Relaxed structures: amorphous Zr54La27Ti19 oxide

A learned potential made each cell by melting and quenching, and DFT then relaxed it at 0 K.

A cell of the glass, with its volume free (La10O67Ti7Zr19), relaxed in r2SCAN+rVV10:
103
Lattice="11.2342 0 0 0 11.2342 0 0 0 11.2342" pbc="T T T"
O 3.219 4.533 0.035
O 10.291 2.585 0.119
Ti 5.158 4.666 0.116
O 7.938 10.265 0.404
O 4.101 1.265 0.502
La 10.264 11.085 0.625
O 10.242 8.456 0.753
Zr 9.926 4.335 1.233
Zr 4.906 8.063 1.15
O 5.577 3.447 1.292
O 2.428 10.113 1.304
O 4.721 6.008 1.491
O 0.801 4.273 1.629
O 1.063 1.111 1.655
O 6.882 7.999 1.831
O 8.111 3.72 1.92
Zr 2.617 5.274 1.88
O 1.901 7.141 1.886
O 5.182 10.051 1.864
O 9.238 6.167 2.041
O 6.695 1.056 2.078
Zr 7.351 10.126 2.291
Zr 4.771 1.845 2.362
Zr 10.187 7.885 2.624
O 9.04 0.195 2.71
O 3.082 3.207 2.691
Ti 1.626 10.812 2.728
La 6.909 5.656 2.851
O 0.152 9.693 2.909
Zr 8.345 2.033 3.036
O 10.225 2.889 2.978
Zr 0.946 2.622 3.148
O 3.479 0.46 3.358
O 4.186 7.993 3.358
O 8.708 8.905 3.505
O 2.806 5.597 3.876
O 0.154 6.792 3.893
Zr 4.471 9.892 3.876
O 5.265 2.435 4.217
Zr 2.21 7.541 4.192
O 1.049 0.824 4.254
O 2.368 9.694 4.295
O 6.469 10.145 4.27
O 5.294 5.048 4.484
Zr 3.691 3.799 4.722
O 1.47 3.548 4.829
O 6.984 6.835 4.834
O 8.068 2.245 4.978
O 9.406 5.16 5.092
Ti 2.737 0.485 5.406
Zr 7.575 8.687 5.381
La 10.81 10.179 5.435
Ti 10.571 6.498 5.579
O 4.311 10.838 5.775
O 9.456 7.886 5.905
O 0.848 8.072 5.857
O 3.323 2.084 5.974
Zr 5.233 6.457 5.972
O 3.312 7.309 5.988
La 6.198 1.136 6.163
O 8.405 10.463 6.18
Zr 8.672 3.725 6.279
O 5.894 8.407 6.511
O 3.731 4.735 6.587
O 1.476 0.201 6.691
O 0.314 5.67 6.971
La 1.156 3.012 7.076
O 6.879 3.47 7.107
O 9.963 2.577 7.231
Zr 1.761 7.305 7.525
O 10.574 10.191 7.737
O 5.707 5.936 7.906
O 8.888 5.159 8.033
O 6.9 0.403 8.209
Zr 8.572 10.415 8.222
Ti 3.89 4.757 8.412
O 2.251 9.013 8.418
O 2.724 3.41 8.712
Zr 1.1 10.761 8.651
O 3.134 6.364 8.794
La 5.04 8.612 8.816
Zr 7.05 4.607 8.918
O 7.828 8.75 8.885
Ti 10.524 5.561 8.977
O 0.513 1.476 9.072
O 0.313 7.091 9.108
O 0.12 4.01 9.193
Zr 9.862 2.384 9.376
O 5.185 3.87 9.569
O 7.915 2.928 9.672
O 9.157 0.507 9.753
O 2.648 0.25 9.881
O 5.231 10.584 10.143
O 0.358 10.056 10.367
La 6.709 1.025 10.548
O 9.793 5.529 10.68
O 5.875 7.699 10.659
La 1.946 2.493 10.768
O 6.863 5.361 10.846
La 8.155 7.628 10.948
O 3.609 8.739 10.913
La 1.335 8.134 10.989
Ti 3.697 10.765 11.133

A cell of the glass, with its volume free (La10O65Ti6Zr19), relaxed in r2SCAN+rVV10:
100
Lattice="11.0576 0 0 0 11.0576 0 0 0 11.0576" pbc="T T T"
O 2.722 6.477 0.043
Zr 9.956 3.827 0.137
O 9.794 10.473 0.085
O 3.205 2.318 0.319
O 6.835 0.137 0.428
O 8.05 2.858 0.489
O 6.385 5.218 0.487
La 3.951 4.688 0.62
O 1.756 10.861 0.595
O 7.935 8.16 0.818
Zr 4.791 1.15 1.004
O 5.309 7.791 1.142
O 10.487 7.845 1.055
Zr 8.877 0.889 1.208
Zr 1.139 6.306 1.233
Zr 0.49 9.669 1.49
Zr 6.51 9.496 1.62
O 4.575 10.278 1.62
O 1.832 4.472 1.661
O 8.962 4.984 1.767
O 1.971 8.251 1.795
La 1.407 2.099 1.928
O 10.11 2.705 1.896
O 6.076 2.323 2.107
Zr 7.059 4.187 2.103
O 10.575 0.296 2.303
Zr 9.149 7.015 2.341
O 8.073 11.004 2.714
O 3.695 1.643 2.875
O 5.222 4.476 3.048
O 10.83 6.032 3.101
O 7.444 6.279 3.399
La 3.756 8.584 3.478
O 6.165 9.235 3.541
Ti 4.986 2.597 3.696
Zr 9.873 4.037 3.667
O 8.948 8.545 3.665
O 0.731 9.762 3.66
O 7.936 3.254 3.792
O 3.093 6.296 3.885
O 0.68 3.353 4.068
Zr 9.723 10.574 4.062
Zr 7.137 7.866 4.605
O 9.795 1.6 4.68
O 5.996 1.462 4.774
Zr 4.648 5.449 4.88
Ti 7.879 1.691 5.064
O 5.2 7.46 5.067
O 4.251 3.388 5.196
La 1.207 5.785 5.337
O 3.481 9.884 5.436
O 1.726 1 5.542
O 9.823 4.884 5.485
O 8.078 10.892 5.515
Zr 1.418 9.939 5.649
Ti 0.684 2.455 5.74
O 10.371 9.819 5.843
O 1.556 7.95 6.09
La 4.132 1.008 6.338
O 6.283 5.302 6.307
O 1.735 3.707 6.438
O 7.698 7.999 6.538
O 8.04 2.587 6.61
O 3.669 5.721 6.674
Zr 8.814 9.705 7.167
O 10.815 2.495 7.405
La 8.461 5.64 7.393
La 4.754 8.179 7.367
O 5.598 10.498 7.495
O 1.304 10.074 7.658
O 0.504 6.05 7.752
Zr 4.991 4.67 7.858
Ti 9.109 2.059 7.995
O 4.961 2.526 7.98
O 9.65 0.341 8.114
Zr 1.061 7.998 8.142
O 10.009 8.343 8.144
O 2.409 1.668 8.526
La 1.145 4.086 8.714
O 6.886 4.408 8.731
O 2.978 8.153 8.709
O 5.293 6.384 8.994
O 7.496 1.481 9.081
O 8.047 9.643 9.128
O 9.216 3.542 9.235
O 3.461 4.125 9.344
Zr 6.309 10.741 9.334
La 0.671 0.299 9.444
Ti 3.827 2.204 9.448
O 8.32 6.824 9.663
Ti 7.096 3.062 9.899
O 5.639 8.88 9.854
O 4.456 0.403 10.058
O 0.584 8.83 10.093
Zr 9.481 8.511 10.174
Zr 6.483 7.013 10.532
O 0.278 2.469 10.625
O 5.5 2.743 10.645
O 11.051 5.446 10.801
La 3.384 8.827 10.891

A cell of the glass, with its volume free (La8O64Ti7Zr19), relaxed in r2SCAN+rVV10:
98
Lattice="10.8914 0 0 0 10.8914 0 0 0 10.8914" pbc="T T T"
Zr 6.537 7.244 0.019
O 5.338 9.065 0.271
O 2.252 8.65 0.43
Ti 1.455 4.304 0.484
O 9.999 0.405 0.593
O 4.964 6.27 0.793
O 7.172 0.386 0.862
O 7.759 5.705 0.977
O 0.113 7.472 1.111
Zr 5.176 0.292 1.175
O 2.887 5.038 1.22
O 4.85 2.286 1.291
O 7.81 8.378 1.307
O 8.196 3.027 1.466
O 10.688 4.575 1.572
O 1.717 2.792 1.74
Zr 1.291 0.764 1.776
Zr 8.677 1.078 2.136
O 3.335 0.573 2.336
Ti 1.275 8.263 2.299
La 9.358 6.632 2.563
Zr 4.17 6.06 2.652
O 10.551 1.582 2.772
O 5.228 4.266 2.759
Ti 7.117 9.046 2.872
O 1.228 9.978 2.865
Zr 3.547 2.779 2.967
Zr 7.206 3.671 3.065
O 5.777 7.492 3.056
O 2.778 7.563 3.134
O 8.58 10.242 3.127
O 5.654 10.259 3.097
O 7 1.713 3.446
Zr 0.345 3.441 3.438
O 2.484 4.477 3.691
O 0.181 7.854 3.742
O 9.075 3.304 4.029
O 1.822 1.87 4.094
O 10.592 5.358 4.132
O 7.623 5.342 4.226
O 7.956 8.009 4.161
La 3.416 9.839 4.28
O 4.553 2.197 4.624
O 4.645 6.038 4.735
Ti 6.362 6.726 4.693
Ti 6.086 0.956 4.967
La 1.641 6.204 5.117
La 9.827 9.595 5.12
Zr 9.311 4.668 5.626
O 7.576 10.872 5.643
O 0.352 3.437 5.681
O 1.548 10.365 5.789
O 5.057 10.494 5.811
Zr 1.128 1.518 6.013
O 10.048 0.876 6.072
O 6.029 7.74 6.142
O 2.908 8.122 6.089
O 6.402 2.117 6.337
Zr 4.462 3.214 6.586
O 8.152 6.048 6.741
O 5.78 4.738 6.841
O 10.678 5.834 6.83
O 3.031 1.753 6.855
O 2.945 4.744 6.914
O 0.19 8.344 6.88
O 8.487 8.872 7.005
Zr 8.306 1.3 7.116
Zr 6.456 9.522 7.07
O 8.677 3.37 7.153
Ti 1.809 9.073 7.194
La 4.402 6.631 7.435
Zr 9.402 7.328 7.915
O 0.969 1.914 8.157
La 0.889 4.334 8.157
Zr 7.322 4.768 8.165
O 7.013 0.108 8.305
O 5.024 8.761 8.404
O 2.54 10.379 8.409
O 4.62 2.782 8.576
O 9.436 0.624 8.701
O 2.384 7.828 8.805
Zr 3.016 1.515 8.958
O 9.071 5.548 9.197
O 5.92 5.863 9.292
O 7.71 7.9 9.338
O 10.492 8.323 9.479
Zr 10.812 1.389 9.836
O 7.385 3.541 9.806
Zr 3.695 9.276 9.828
O 2.473 3.373 10.01
O 1.051 5.743 10.114
La 8.298 9.983 10.101
O 4.229 0.351 10.218
O 10.599 3.309 10.195
Ti 1.025 7.589 10.269
O 1.657 0.783 10.655
La 4.885 4.065 10.664
Zr 8.902 4.336 10.851

A cell of the glass, with its volume free (La10O67Ti7Zr19), relaxed in r2SCAN+rVV10:
103
Lattice="11.0972 0 0 0 11.0972 0 0 0 11.0972" pbc="T T T"
O 3.576 10.372 0.043
O 0.896 9.784 0.205
Zr 0.157 5.562 0.376
O 5.684 7.025 0.45
O 0.559 1.98 0.473
O 6.336 3.705 0.451
Zr 3.884 6.169 0.466
O 6.572 9.464 0.482
O 1.985 4.358 0.59
O 9.724 4.108 0.722
O 3.162 8.067 1.408
La 9.92 8.555 1.379
O 9.921 0.469 1.635
Zr 7.814 4.408 1.588
O 0.529 6.934 1.773
O 6.884 0.604 1.911
La 2.254 0.167 2.023
O 3.536 2.244 2.053
Zr 10.468 2.533 2.11
O 8.506 6.402 2.05
O 3.983 5.27 2.231
La 5.397 8.825 2.383
O 8.481 2.786 2.642
Zr 2.475 3.829 2.648
O 0.343 4.297 2.841
O 0.584 9.382 3.009
O 1.148 2.012 3.077
O 4.42 10.792 3.111
Zr 8.416 0.305 3.166
Zr 1.71 7.781 3.183
O 8.551 9.41 3.314
O 6.815 4.746 3.369
La 5.346 1.941 3.47
O 2.154 5.753 4.012
Zr 7.949 6.32 3.951
O 3.458 8.473 4.089
O 9.982 1.3 4.172
O 2.198 0.018 4.327
O 6.189 7.39 4.272
O 3.474 3.445 4.569
O 9.37 5.011 4.61
O 0.153 7.258 4.564
O 7.27 1.019 4.676
Zr 0.276 5.28 4.763
La 4.364 5.87 4.782
Ti 3.773 10.22 4.882
Zr 0.795 1.261 5.003
La 10.092 9.088 5.302
La 8.592 2.915 5.361
O 5.474 9.682 5.493
O 4.469 1.082 5.601
O 8.49 7.362 5.646
O 0.211 3.225 5.691
O 6.347 3.539 5.889
Zr 6.702 8.164 6.239
O 0.107 10.897 6.223
Zr 3.602 2.705 6.548
O 2.778 9.872 6.514
O 1.961 1.48 6.728
O 8.019 9.753 6.731
O 3.565 7.382 6.841
O 4.129 4.752 6.856
O 0.619 5.497 6.873
O 6.373 6.165 6.866
La 6.237 0.359 7.065
Ti 5.957 4.448 7.352
O 8.241 1.611 7.477
Ti 0.317 3.697 7.506
O 9.497 4.111 7.512
O 10.255 8.37 7.65
Ti 3.756 8.868 7.816
Zr 1.425 10.883 7.809
O 5.63 8.782 7.906
O 5.011 2.684 8.065
O 2.164 3.555 8.078
La 2.569 5.951 8.36
La 9.638 6.365 8.369
O 4.083 10.952 8.392
Zr 8.95 9.605 8.592
O 2.026 9.103 8.84
O 10.639 10.801 8.761
O 10.913 2.422 8.859
Zr 8.766 2.757 8.892
O 7.023 3.955 8.948
O 7.89 7.804 9.063
O 7.053 10.369 9.216
O 0.474 4.796 9.495
O 1.847 0.843 9.62
O 4.067 8.013 9.68
O 4.377 4.951 9.896
Zr 6.159 8.364 9.94
Ti 3.866 0.632 9.97
Ti 5.331 3.306 10.038
Zr 1.622 2.989 10.089
O 5.708 1.303 10.313
O 3.588 2.517 10.353
O 8.847 1.499 10.47
O 2.004 6.853 10.584
O 10.102 6.907 10.616
Zr 10.737 0.338 10.662
Ti 2.362 8.729 10.691
O 9.161 10.002 10.721
Zr 7.305 0.22 11.036

A cell of the glass, with its volume free (La10O65Ti6Zr19), relaxed in r2SCAN+rVV10:
100
Lattice="11.1574 0 0 0 11.1574 0 0 0 11.1574" pbc="T T T"
O 1.975 10.302 0.023
O 7.222 5.382 0.095
Zr 1.56 1.117 0.207
Zr 0.236 7.527 0.353
O 7.431 8.875 0.388
O 10.64 0.418 0.467
O 8.224 0.748 0.475
Zr 0.647 4.447 0.79
Ti 8.711 4.62 0.805
Zr 9.233 9.818 0.78
O 5.459 11.145 0.816
Ti 6.602 1.377 1.034
O 10.176 3.21 0.999
La 4.095 3.756 0.98
O 4.593 6.174 1.02
O 2.144 7.735 1.228
O 7.787 3.121 1.59
O 1.789 3.046 1.66
O 10.586 8.601 1.79
La 3.267 9.781 1.867
O 0.438 5.925 2.014
La 6.396 6.844 2.059
O 1.665 0.543 2.24
O 8.556 5.458 2.41
La 9.621 1.37 2.607
O 8.755 10.344 2.637
O 4.162 2.06 2.821
O 5.709 4.348 2.757
O 5.217 8.921 2.887
O 6.915 1.449 2.967
Ti 7.187 3.391 3.37
Zr 2.287 2.048 3.488
La 0.746 7.43 3.868
O 4.795 6.533 3.978
O 9.03 3.196 4.115
O 2.632 9.008 4.14
O 9.415 7.357 4.318
Zr 9.236 5.413 4.487
La 5.296 0.719 4.584
O 0.657 2.705 4.658
O 3.004 3.897 4.67
Zr 4.847 4.698 4.689
O 7.164 5.033 4.694
Zr 4.568 8.381 4.695
O 9.753 0.491 4.753
O 2.87 0.637 4.845
La 8.756 9.528 4.774
O 0.07 5.289 4.914
O 6.049 2.91 5.061
O 6.234 9.688 5.242
O 0.155 9.3 5.334
Zr 10.203 2.1 5.754
O 2.236 6.457 5.848
Zr 1.837 10.271 5.771
Zr 1.481 4.364 6.012
O 3.874 9.691 6.321
O 8.998 4.874 6.457
O 5.466 7.71 6.469
O 8.329 2.244 6.629
Zr 7.173 3.995 6.65
O 5.262 5.018 6.663
O 0.528 0.65 6.754
O 5.839 0.409 6.945
Ti 5.532 9.602 7.144
O 8.333 10.143 7.143
O 11.088 3.183 7.29
O 2.568 2.638 7.467
O 1.66 9.295 7.643
Zr 1.706 7.078 7.696
O 10.817 7.325 7.796
Zr 7.679 0.742 7.85
O 1.274 5.174 7.951
Ti 1.115 1.866 8.107
Zr 5.524 6.545 8.105
La 10.414 9.61 8.153
O 6.459 2.867 8.325
O 7.288 5.386 8.371
La 10.056 5.229 8.488
O 3.628 7.185 8.68
O 6.217 8.485 8.705
O 9.569 0.779 8.805
O 4.461 10.381 8.818
La 4.453 1.645 8.851
O 1.914 0.451 9.078
Zr 2.687 9.665 9.432
O 6.738 0.235 9.538
O 5.037 5.068 9.69
Ti 6.644 4.179 9.799
O 1.565 7.831 9.871
O 0.466 2.488 10.008
O 8.62 3.577 10.02
Zr 9.677 1.88 10.446
O 10.178 8.841 10.369
Zr 5.995 9.734 10.415
O 3.312 1.919 10.84
Zr 3.324 6.836 10.831
O 10.299 5.698 10.936
O 4.193 8.801 10.879
O 5.941 2.706 10.975
O 2.25 5.127 10.951

A cell of the glass, with its volume free (La10O67Ti7Zr19), relaxed in r2SCAN+rVV10:
103
Lattice="11.0962 0 0 0 11.0962 0 0 0 11.0962" pbc="T T T"
O 7.447 9.663 0.04
O 0.14 9.156 0.1
Ti 5.817 3.451 0.182
O 2.556 7.553 0.183
O 5.54 1.613 0.312
O 8.92 1.036 0.45
O 3.073 10.502 0.427
O 9.65 3.63 0.644
La 1.295 5.047 0.645
O 7 4.786 0.709
Zr 1.11 10.589 1.324
O 0.575 1.624 1.404
La 9.57 8.476 1.508
O 10.648 6.315 1.62
La 6.394 6.954 1.584
O 2.765 3.474 1.705
O 4.321 6.042 1.724
Ti 3.117 7.595 1.869
La 6.308 10.807 1.874
O 4.593 8.753 1.973
O 5.4 3.478 2.336
O 0.14 3.807 2.649
O 1.853 8.787 2.635
O 10.612 10.545 2.621
O 2.553 0.702 2.66
La 9.625 1.841 2.713
Ti 9.889 5.099 2.734
O 2.048 6.105 2.738
O 7.636 9.025 2.74
Ti 1.699 2.36 2.817
O 8.397 6.53 2.894
O 7.277 1.582 3.185
Zr 3.808 4.775 3.209
O 8.466 3.94 3.448
Ti 6.68 3.447 3.686
La 3.569 10.212 4.128
O 5.805 10.731 4.102
O 10.31 8.224 4.155
O 0.673 1.682 4.306
O 2.65 3.402 4.326
O 5.638 5.002 4.312
Zr 1.09 7.204 4.262
O 10.696 5.597 4.376
Zr 8.23 7.927 4.376
O 3.568 6.58 4.622
O 6.234 7.833 5.015
La 10.769 10.359 5.097
Zr 7.175 0.813 5.164
O 9.219 1.145 5.235
O 1.783 9.078 5.161
O 6.393 2.69 5.389
O 8.109 9.72 5.555
O 3.17 0.897 5.844
Zr 5.116 6.343 5.835
O 8.476 6.337 5.757
Zr 1.816 2.373 5.882
Ti 9.887 4.909 5.908
O 1.305 6.763 6.177
O 0.028 3.52 6.523
O 8.577 3.743 6.467
O 4.2 9.322 6.547
O 5.958 0.132 6.623
Zr 6.368 9.253 6.622
O 0.419 0.934 6.819
Zr 2.413 8.26 6.935
Zr 9.69 1.99 7.157
O 5.291 4.713 7.151
O 0.392 9.256 7.439
O 7.759 1.58 7.522
O 2.392 3.715 7.53
O 10.254 5.749 7.475
O 3.777 6.721 7.45
Zr 4.256 0.527 7.599
Ti 8.369 6.55 7.598
O 6.631 7.381 7.575
Zr 6.762 3.396 7.656
O 5.133 2.189 8.228
O 7.257 9.794 8.382
O 2.469 0.917 8.52
Zr 0.488 4.361 8.527
Zr 3.66 4.923 8.47
Zr 0.772 10.922 8.533
O 7.717 5.173 8.579
O 9.064 7.837 8.626
O 9.977 0.689 8.864
O 2.35 9.045 8.9
O 9.843 3.228 8.978
O 1.911 5.745 9.199
O 4.783 10.609 9.349
La 0.216 7.664 9.425
La 7.264 0.636 9.69
Zr 7.234 8.284 9.711
O 7.112 3.154 9.868
O 10.581 5.536 10.035
O 1.138 3.187 10.128
O 4.363 4.058 10.278
Zr 3.797 9.093 10.317
O 5.394 7.791 10.374
O 0.866 0.429 10.497
Zr 8.617 4.805 10.479
Zr 10.452 1.933 10.613
La 3.085 1.683 10.702
O 8.234 6.933 10.99
